Relaxed surfaces of Pd2TiZn (Fm-3m)

Miller indices refer to the conventional cell with roughly a = 6.2 Å. A slab's termination, or an adsorbate's site, needn't be the most stable one. Unless it was free, the lattice is the bulk crystal's, which may come from another functional.

A (110) slab (14 Pd, 7 Ti and 7 Zn atoms), relaxed in r2SCAN:
28
Lattice="4.3659 0 0 0 6.1743 0 0 0 27.7976" pbc="T T F"
Zn 0 3.087 7.313
Ti 0 0 7.441
Pd 2.183 1.551 7.45
Pd 2.183 4.623 7.45
Zn 2.183 0 9.546
Ti 2.183 3.087 9.507
Pd 0 1.542 9.554
Pd 0 4.632 9.554
Ti 0 0 11.725
Pd 2.183 1.549 11.713
Zn 0 3.087 11.731
Pd 2.183 4.625 11.713
Zn 2.183 0 13.899
Pd 0 1.542 13.899
Ti 2.183 3.087 13.899
Pd 0 4.632 13.899
Ti 0 0 16.073
Pd 2.183 1.549 16.084
Zn 0 3.087 16.067
Pd 2.183 4.625 16.084
Pd 0 1.542 18.244
Pd 0 4.632 18.244
Zn 2.183 0 18.251
Ti 2.183 3.087 18.291
Pd 2.183 1.551 20.348
Pd 2.183 4.623 20.348
Ti 0 0 20.357
Zn 0 3.087 20.485

A (111) slab (16 Pd, 8 Ti and 8 Zn atoms), relaxed in r2SCAN:
32
Lattice="4.3659 0 0 0 7.5619 0 0 0 28.9588" pbc="T T F"
Zn 0 2.496 7.551
Pd 2.183 1.299 8.376
Pd 0 4.979 8.428
Ti 0 0.011 9.141
Ti 2.183 3.743 9.083
Pd 2.183 6.301 9.865
Pd 0 2.486 10.177
Zn 2.183 1.195 10.934
Zn 0 5.039 10.964
Pd 2.183 3.75 11.776
Pd 0 7.512 11.807
Ti 2.183 6.253 12.634
Ti 0 2.509 12.754
Pd 2.183 1.225 13.558
Pd 0 5.03 13.641
Zn 0 0.013 14.491
Zn 2.183 3.768 14.468
Pd 2.183 6.313 15.318
Pd 0 2.556 15.401
Ti 2.183 1.272 16.204
Ti 0 5.09 16.324
Pd 0 0.031 17.183
Pd 2.183 3.831 17.152
Zn 0 2.586 18.024
Zn 2.183 6.303 17.994
Pd 2.183 1.295 18.782
Pd 0 5.042 19.093
Ti 2.183 3.77 19.818
Ti 0 0.038 19.876
Pd 2.183 6.364 20.531
Pd 0 2.482 20.583
Zn 2.183 1.285 21.408

A (331) slab (32 Pd, 16 Ti and 16 Zn atoms), relaxed in r2SCAN:
64
Lattice="8.7317 0 0 2.1829 9.5152 0 0 0 26.0318" pbc="T T F"
Zn 4.524 2.87 7.549
Pd 2.359 1.379 7.819
Pd 6.685 1.415 7.897
Ti 4.514 0.074 8.236
Ti 2.337 9.443 8.258
Pd 4.544 7.968 8.531
Pd 8.881 7.987 8.538
Zn 2.358 6.484 8.685
Zn 6.722 6.475 8.772
Pd 4.549 4.994 9.181
Pd 8.906 5.065 9.189
Ti 2.384 3.523 9.355
Ti 6.711 3.548 9.454
Pd 8.923 2.123 9.6
Pd 4.551 2 10.032
Zn 2.324 0.491 10.213
Zn 6.778 0.508 10.238
Pd 2.36 8.445 10.598
Pd 6.748 8.528 10.585
Ti 4.569 6.992 10.876
Ti 8.873 6.961 10.891
Pd 2.372 5.525 11.187
Pd 6.676 5.489 11.355
Zn 8.851 3.998 11.559
Zn 4.486 4.039 11.665
Pd 2.287 2.559 11.863
Pd 6.643 2.537 11.98
Ti 8.831 1.056 12.198
Ti 4.412 0.985 12.412
Pd 4.38 8.984 12.661
Pd 8.804 9.047 12.654
Zn 2.153 7.461 13.015
Zn 6.579 7.563 13.017
Pd 4.352 6.04 13.37
Pd 8.66 5.977 13.378
Ti 2.137 4.524 13.619
Ti 6.449 4.453 13.834
Pd 8.637 2.972 14.052
Pd 4.262 2.95 14.169
Zn 2.063 1.47 14.367
Zn 6.43 1.51 14.473
Pd 8.605 0.02 14.677
Pd 6.36 9.499 14.844
Ti 8.591 8.063 15.141
Ti 4.162 8.032 15.155
Pd 1.984 6.496 15.447
Pd 6.371 6.579 15.434
Zn 4.225 5.018 15.818
Zn 8.503 5.001 15.794
Pd 1.998 3.508 16
Pd 6.357 3.386 16.432
Ti 8.57 1.961 16.578
Ti 4.164 1.986 16.677
Pd 6.374 0.444 16.843
Pd 2 0.515 16.85
Zn 2.01 8.549 17.26
Zn 6.374 8.54 17.347
Pd 8.582 7.037 17.494
Pd 4.187 7.056 17.5
Ti 2.034 5.435 17.795
Ti 6.394 5.581 17.774
Pd 8.596 4.094 18.135
Pd 4.19 4.129 18.212
Zn 2.024 2.639 18.483

A (211) slab (18 Pd, 9 Ti and 9 Zn atoms), relaxed in r2SCAN:
36
Lattice="4.3659 0 0 0 10.6941 0 0 0 24.7825" pbc="T T F"
Zn 2.183 5.497 7.417
Ti 2.183 0.114 7.527
Pd 2.183 8.111 7.476
Pd 2.183 2.86 7.591
Zn 0 1.82 8.534
Ti 0 7.131 8.487
Pd 0 9.838 8.46
Pd 0 4.529 8.651
Pd 2.183 0.843 9.912
Ti 2.183 3.545 9.937
Pd 2.183 6.189 9.948
Zn 2.183 8.881 9.872
Pd 0 7.932 11.043
Ti 0 10.64 11.083
Pd 0 2.624 11.168
Zn 0 5.291 11.185
Pd 2.183 9.802 12.335
Zn 2.183 1.782 12.391
Pd 2.183 4.457 12.448
Ti 2.183 7.129 12.391
Pd 0 0.94 13.614
Zn 0 8.968 13.597
Ti 0 3.619 13.7
Pd 0 6.327 13.74
Ti 2.183 0.02 14.846
Pd 2.183 8.07 14.834
Pd 2.183 2.722 14.871
Zn 2.183 5.378 14.91
Pd 0 9.73 16.131
Zn 0 1.745 16.249
Pd 0 4.42 16.322
Ti 0 7.128 16.295
Pd 2.183 0.705 17.191
Ti 2.183 3.451 17.255
Pd 2.183 6.148 17.307
Zn 2.183 8.762 17.366
